Relaxed structures from a DFT study of C on Ge's site next to N on Ge's site in Ge (Fd-3m); at the measured lattice

They can include metastable forms, forms that only their symmetry keeps from distorting, and reference structures, such as a clean host or a free molecule. Many lattices were held, and may come from another functional. Learned potentials proposed many of the starting structures, and made any amorphous part.

A supercell with the defect (439 Ge and 1 N atoms, charge -1), relaxed in r2SCAN:
440
Lattice="-14.1427 8.4867 16.9735 -8.4855 -16.9732 -14.1446 5.6571 -5.6578 22.6313" pbc="T T T"
Ge -7.766 -13.438 -10.596
Ge -12.015 -14.849 -9.193
Ge -7.768 -16.264 -7.779
Ge -10.601 -13.435 -7.776
Ge -6.345 -17.658 -6.352
Ge -9.186 -14.851 -6.365
Ge -12.019 -12.02 -6.363
Ge -6.245 -12.049 -6.243
Ge -13.437 -13.435 -4.95
Ge -7.778 -13.436 -4.949
Ge -10.606 -10.607 -4.947
Ge -4.841 -10.718 -4.616
Ge -6.243 -14.73 -3.561
Ge -12.019 -14.848 -3.535
Ge -14.851 -12.023 -3.533
Ge -9.187 -12.013 -3.53
Ge -12.021 -9.191 -3.534
Ge -6.38 -9.177 -3.498
Ge -3.543 -6.371 -3.529
N -4.069 -11.489 -3.005
Ge -4.837 -13.1 -2.236
Ge -7.694 -16.184 -2.141
Ge -10.604 -13.432 -2.124
Ge -13.437 -10.607 -2.119
Ge -7.804 -10.581 -2.097
Ge -10.617 -7.769 -2.116
Ge -4.977 -7.754 -2.095
Ge -2.126 -4.954 -2.123
Ge -6.35 -17.657 -0.722
Ge -9.174 -14.84 -0.717
Ge -12.021 -12.021 -0.705
Ge -6.378 -11.984 -0.695
Ge -14.857 -9.198 -0.704
Ge -9.216 -9.178 -0.69
Ge -3.573 -9.176 -0.691
Ge -6.379 -6.34 -0.689
Ge -3.535 -3.535 -0.706
Ge -4.932 -16.183 0.621
Ge -10.593 -16.26 0.695
Ge -13.436 -13.438 0.705
Ge -7.776 -13.426 0.705
Ge -16.275 -10.62 0.708
Ge -10.618 -10.605 0.716
Ge -4.979 -10.579 0.729
Ge -13.442 -7.781 0.709
Ge -7.788 -7.771 0.717
Ge -2.129 -7.779 0.707
Ge -10.614 -4.947 0.71
Ge -4.953 -4.939 0.715
Ge -2.123 -2.12 0.704
Ge -9.189 -17.677 2.117
Ge -12.016 -14.853 2.115
Ge -6.355 -14.843 2.105
Ge -14.851 -12.027 2.122
Ge -9.194 -12.019 2.122
Ge -3.543 -12.013 2.111
Ge -17.675 -9.194 2.123
Ge -12.027 -9.192 2.128
Ge -6.38 -9.178 2.148
Ge -14.848 -6.363 2.125
Ge -9.196 -6.357 2.126
Ge -3.54 -6.362 2.122
Ge -6.363 -3.527 2.125
Ge -0.706 -3.541 2.114
Ge -3.534 -0.704 2.123
Ge -4.944 -19.065 3.506
Ge -7.769 -16.262 3.526
Ge -10.607 -13.437 3.533
Ge -4.948 -13.431 3.531
Ge -19.091 -10.61 3.535
Ge -13.438 -10.612 3.536
Ge -7.789 -10.607 3.546
Ge -2.127 -10.608 3.533
Ge -21.92 -7.779 3.537
Ge -16.263 -7.779 3.539
Ge -10.607 -7.777 3.536
Ge -4.953 -7.769 3.545
Ge -2.123 -4.95 3.533
Ge -13.435 -4.948 3.54
Ge -7.775 -4.946 3.534
Ge -10.607 -2.119 3.539
Ge -4.948 -2.118 3.539
Ge -2.117 0.708 3.536
Ge -3.536 -20.493 4.935
Ge -6.358 -17.677 4.947
Ge -9.186 -14.849 4.944
Ge -3.533 -14.849 4.947
Ge -17.678 -12.031 4.946
Ge -14.849 -9.2 4.95
Ge -0.708 -6.368 4.946
Ge -9.187 -3.535 4.947
Ge -12.02 -12.025 4.951
Ge -6.364 -12.022 4.951
Ge -20.503 -9.192 4.954
Ge -9.198 -9.193 4.958
Ge -3.536 -9.191 4.952
Ge -17.677 -6.363 4.956
Ge -12.018 -6.366 4.95
Ge -6.363 -6.357 4.956
Ge -14.853 -3.539 4.957
Ge -3.532 -3.535 4.952
Ge -6.361 -0.706 4.956
Ge -0.7 -0.705 4.951
Ge -10.601 -16.264 6.362
Ge -4.948 -16.262 6.364
Ge -13.435 -13.442 6.362
Ge -7.778 -13.436 6.365
Ge -2.122 -13.436 6.366
Ge -16.267 -10.618 6.358
Ge -10.61 -10.61 6.369
Ge -4.951 -10.607 6.366
Ge -19.091 -7.777 6.372
Ge -13.434 -7.784 6.357
Ge -7.776 -7.779 6.365
Ge -2.124 -7.778 6.366
Ge -16.266 -4.951 6.377
Ge 0.705 -4.952 6.364
Ge -10.6 -4.948 6.358
Ge -4.949 -4.946 6.37
Ge -13.443 -2.125 6.374
Ge -7.781 -2.119 6.368
Ge -2.116 -2.12 6.364
Ge -4.947 0.711 6.367
Ge -9.188 -17.678 7.782
Ge -3.536 -17.679 7.78
Ge -12.017 -14.853 7.778
Ge -6.364 -14.851 7.782
Ge -14.846 -12.027 7.776
Ge -9.191 -12.024 7.781
Ge -3.537 -12.023 7.782
Ge -17.671 -9.203 7.77
Ge -12.02 -9.195 7.782
Ge -6.363 -9.194 7.781
Ge -0.709 -9.195 7.782
Ge -20.489 -6.352 7.801
Ge -14.839 -6.378 7.773
Ge -9.186 -6.365 7.777
Ge -3.534 -6.362 7.783
Ge -17.676 -3.54 7.806
Ge -12.016 -3.546 7.772
Ge -6.362 -3.532 7.784
Ge -0.7 -3.529 7.784
Ge -14.864 -0.727 7.805
Ge -9.199 -0.709 7.786
Ge -3.528 -0.705 7.782
Ge -6.365 2.123 7.782
Ge -4.948 -19.095 9.198
Ge -7.77 -16.269 9.203
Ge -2.121 -16.269 9.197
Ge -10.604 -13.441 9.195
Ge -4.947 -13.441 9.199
Ge -19.092 -10.599 9.195
Ge -13.432 -10.617 9.192
Ge -7.776 -10.611 9.196
Ge -2.12 -10.612 9.198
Ge -16.256 -7.795 9.178
Ge -10.598 -7.78 9.191
Ge -4.951 -7.778 9.197
Ge 0.707 -7.788 9.203
Ge -19.043 -4.986 9.239
Ge -13.425 -4.961 9.18
Ge -7.781 -4.947 9.195
Ge -2.119 -4.945 9.195
Ge -16.235 -2.172 9.24
Ge -10.619 -2.125 9.197
Ge -4.947 -2.116 9.195
Ge 0.72 -2.107 9.191
Ge -13.44 0.698 9.197
Ge -7.783 0.708 9.195
Ge -2.115 0.714 9.194
Ge -3.53 -20.505 10.615
Ge -6.346 -17.678 10.624
Ge -9.189 -14.853 10.611
Ge -3.527 -14.854 10.617
Ge -17.677 -12.017 10.61
Ge -12.018 -12.029 10.609
Ge -6.36 -12.024 10.611
Ge -0.703 -12.029 10.617
Ge -14.841 -9.201 10.597
Ge -9.191 -9.199 10.608
Ge -3.535 -9.194 10.611
Ge -12.017 -6.376 10.597
Ge -6.363 -6.359 10.61
Ge -0.706 -6.364 10.611
Ge -17.551 -6.341 10.637
Ge -14.877 -3.662 10.636
Ge -9.199 -3.538 10.611
Ge -3.52 -3.519 10.613
Ge 2.126 -3.529 10.609
Ge -12.043 -0.724 10.621
Ge -6.366 -0.705 10.61
Ge -0.659 -0.658 10.61
Ge -14.851 2.117 10.612
Ge -9.199 2.116 10.614
Ge -17.654 -0.825 10.731
Ge -7.773 -19.095 12.023
Ge -10.607 -16.266 12.022
Ge -13.439 -13.435 12.024
Ge -7.77 -13.445 12.023
Ge -2.112 -13.446 12.037
Ge -16.265 -10.598 12.022
Ge -10.599 -10.62 12.025
Ge -4.948 -10.611 12.024
Ge -13.423 -7.795 12.01
Ge -7.781 -7.778 12.023
Ge -2.119 -7.782 12.023
Ge -19.043 -7.736 11.99
Ge -10.619 -4.952 12.022
Ge -4.942 -4.942 12.022
Ge 0.71 -4.948 12.02
Ge -13.479 -2.172 11.988
Ge -7.782 -2.123 12.021
Ge -2.092 -2.092 12.018
Ge -16.265 0.706 12.027
Ge -10.62 0.695 12.021
Ge -4.95 0.708 12.021
Ge -13.439 3.529 12.026
Ge -7.782 3.533 12.024
Ge -4.917 -16.274 12.05
Ge 0.713 -10.637 12.05
Ge -16.423 -4.793 12.186
Ge -14.874 -6.343 13.313
Ge -9.191 -17.681 13.437
Ge -6.357 -14.858 13.438
Ge -12.021 -14.849 13.438
Ge -14.848 -12.013 13.436
Ge -9.183 -12.031 13.436
Ge -3.533 -12.026 13.439
Ge -17.674 -9.17 13.435
Ge -12.012 -9.2 13.426
Ge -6.362 -9.192 13.438
Ge -0.705 -9.199 13.439
Ge -9.196 -6.362 13.435
Ge -3.532 -6.363 13.438
Ge 2.122 -6.365 13.436
Ge -12.047 -3.541 13.433
Ge -6.361 -3.534 13.437
Ge -0.7 -3.527 13.435
Ge -14.971 -0.83 13.414
Ge -9.198 -0.711 13.438
Ge -3.527 -0.702 13.434
Ge -12.067 2.073 13.442
Ge -6.364 2.121 13.439
Ge -9.21 4.932 13.442
Ge -3.487 -17.68 13.485
Ge -0.694 -14.865 13.46
Ge -16.604 -2.233 14.741
Ge -16.26 -13.433 14.849
Ge -19.083 -10.596 14.841
Ge -13.436 -10.595 14.849
Ge -10.615 -7.775 14.847
Ge -16.232 -7.737 14.802
Ge -13.481 -4.984 14.803
Ge -7.778 -4.951 14.85
Ge -2.117 -4.946 14.849
Ge -10.621 -2.132 14.839
Ge -4.944 -2.119 14.847
Ge 0.717 -2.105 14.841
Ge -13.517 0.621 14.833
Ge -7.782 0.703 14.847
Ge -7.778 -16.267 14.852
Ge -2.037 -16.286 14.932
Ge 0.724 -13.522 14.932
Ge -10.605 -13.436 14.852
Ge -4.94 -13.448 14.853
Ge -7.776 -10.61 14.851
Ge -2.111 -10.621 14.853
Ge -4.946 -7.781 14.852
Ge 0.708 -7.78 14.851
Ge -10.636 3.505 14.85
Ge -13.438 6.363 14.851
Ge -17.651 -6.242 16.146
Ge -14.971 -3.558 16.148
Ge -14.862 -9.171 16.249
Ge -12.042 -6.351 16.249
Ge -14.851 -14.854 16.266
Ge -9.192 -14.852 16.267
Ge -3.52 -14.86 16.274
Ge -17.679 -12.017 16.26
Ge -12.024 -12.019 16.261
Ge -6.356 -12.026 16.265
Ge -0.7 -12.041 16.274
Ge -9.195 -9.191 16.261
Ge -3.527 -9.2 16.265
Ge 2.12 -9.196 16.269
Ge -6.363 -6.366 16.265
Ge -0.703 -6.362 16.265
Ge -9.199 -3.535 16.26
Ge -3.533 -3.535 16.265
Ge 2.125 -3.525 16.26
Ge -12.041 -0.72 16.252
Ge -6.364 -0.708 16.263
Ge -14.857 2.105 16.256
Ge -9.199 2.112 16.264
Ge -12.021 4.947 16.266
Ge -13.517 -2.137 17.594
Ge -10.608 -16.268 17.681
Ge -13.438 -13.435 17.678
Ge -7.778 -13.437 17.68
Ge -2.123 -13.438 17.69
Ge -16.265 -10.594 17.667
Ge -10.609 -10.606 17.677
Ge -4.947 -10.609 17.682
Ge 0.705 -10.613 17.683
Ge -13.439 -7.775 17.671
Ge -7.783 -7.778 17.678
Ge -2.119 -7.779 17.68
Ge 3.535 -7.779 17.68
Ge -16.263 -4.949 17.679
Ge -10.622 -4.949 17.669
Ge -4.95 -4.949 17.679
Ge 0.711 -4.945 17.677
Ge -7.783 -2.123 17.675
Ge -2.119 -2.119 17.677
Ge -10.621 0.697 17.673
Ge -4.947 0.706 17.675
Ge -13.438 3.524 17.669
Ge -7.783 3.527 17.676
Ge -17.681 -9.145 19.046
Ge -12.07 -3.532 19.049
Ge -12.023 -14.852 19.097
Ge -14.854 -12.013 19.088
Ge -9.193 -12.021 19.094
Ge -3.536 -12.02 19.103
Ge -12.024 -9.188 19.088
Ge -6.365 -9.192 19.094
Ge -0.707 -9.194 19.097
Ge -14.849 -6.364 19.092
Ge -9.201 -6.359 19.089
Ge -3.534 -6.364 19.094
Ge 2.123 -6.362 19.095
Ge -6.366 -3.533 19.094
Ge -0.704 -3.534 19.095
Ge -14.856 -0.715 19.081
Ge -9.199 -0.71 19.09
Ge -3.532 -0.705 19.095
Ge -12.023 2.117 19.093
Ge -6.362 2.117 19.091
Ge -16.264 -13.433 20.505
Ge -10.609 -13.436 20.51
Ge -13.435 -10.606 20.505
Ge -7.783 -10.603 20.509
Ge -2.13 -10.598 20.515
Ge -16.265 -7.777 20.501
Ge -10.61 -7.778 20.506
Ge -4.954 -7.774 20.508
Ge 0.706 -7.777 20.51
Ge -13.439 -4.95 20.503
Ge -7.785 -4.949 20.507
Ge -2.122 -4.947 20.509
Ge 3.537 -4.94 20.502
Ge -10.635 -2.128 20.479
Ge -4.951 -2.12 20.508
Ge 0.71 -2.118 20.507
Ge -13.439 0.699 20.501
Ge -7.782 0.704 20.506
Ge -10.612 3.535 20.509
Ge -13.435 6.361 20.506
Ge -14.852 -14.851 21.924
Ge -12.024 -12.022 21.925
Ge -6.375 -12.016 21.928
Ge -14.851 -9.193 21.92
Ge -9.197 -9.192 21.924
Ge -3.545 -9.186 21.928
Ge -12.021 -6.361 21.921
Ge -6.369 -6.363 21.924
Ge -0.711 -6.363 21.925
Ge 4.95 -6.359 21.922
Ge -14.851 -3.536 21.922
Ge -9.209 -3.534 21.911
Ge -3.538 -3.535 21.925
Ge 2.121 -3.534 21.925
Ge -12.022 -0.711 21.921
Ge -6.365 -0.707 21.924
Ge -9.192 2.121 21.924
Ge -12.02 4.954 21.929
Ge -13.436 -13.439 23.338
Ge -16.263 -10.606 23.337
Ge -10.609 -10.609 23.339
Ge -13.436 -7.778 23.335
Ge -7.782 -7.779 23.338
Ge -2.126 -7.776 23.34
Ge -4.953 -4.951 23.338
Ge 0.705 -4.95 23.338
Ge -10.609 -4.95 23.339
Ge -13.438 -2.122 23.338
Ge -7.788 -2.122 23.331
Ge -2.121 -2.122 23.337
Ge -10.61 0.707 23.337
Ge -4.95 0.708 23.338
Ge -7.781 3.539 23.338
Ge -14.849 -12.022 24.755
Ge -12.022 -9.192 24.754
Ge -6.365 -9.19 24.757
Ge -14.853 -6.366 24.754
Ge -9.194 -6.363 24.755
Ge -3.535 -6.361 24.756
Ge -12.026 -3.538 24.755
Ge -6.37 -3.535 24.751
Ge -0.703 -3.534 24.753
Ge -9.198 -0.709 24.755
Ge -3.535 -0.707 24.754
Ge -12.024 2.118 24.757
Ge -6.367 2.123 24.753
Ge -13.435 -10.609 26.168
Ge -10.607 -7.781 26.168
Ge -13.437 -4.956 26.171
Ge -7.78 -4.953 26.169
Ge -2.118 -4.949 26.168
Ge -10.61 -2.128 26.171
Ge -4.953 -2.123 26.165
Ge -7.782 0.707 26.167
Ge -10.608 3.538 26.165
Ge -14.845 -9.193 27.587
Ge -12.021 -6.369 27.588
Ge -6.37 -6.369 27.589
Ge -9.197 -3.542 27.59
Ge -3.538 -3.538 27.582
Ge -12.021 -0.722 27.599
Ge -6.365 -0.707 27.583
Ge -9.191 2.125 27.581
Ge -13.427 -7.788 29.008
Ge -10.606 -4.964 29.011
Ge -4.953 -4.952 28.998
Ge -7.779 -2.125 28.996
Ge -2.122 -2.122 28.995
Ge -10.604 0.706 28.996
Ge -4.948 0.706 28.996
Ge -6.368 -3.541 30.415
Ge -9.196 -0.713 30.411
Ge -3.536 -0.71 30.412
Ge -12.024 -3.584 30.459
Ge -10.61 -2.128 31.829
Ge -4.952 -2.126 31.826
Ge -7.782 0.703 31.825
Ge -10.607 3.541 31.821
Ge -6.365 -0.712 33.244
Ge -9.194 2.125 33.238
Ge -4.952 0.705 34.656
Ge -9.196 -0.709 36.07
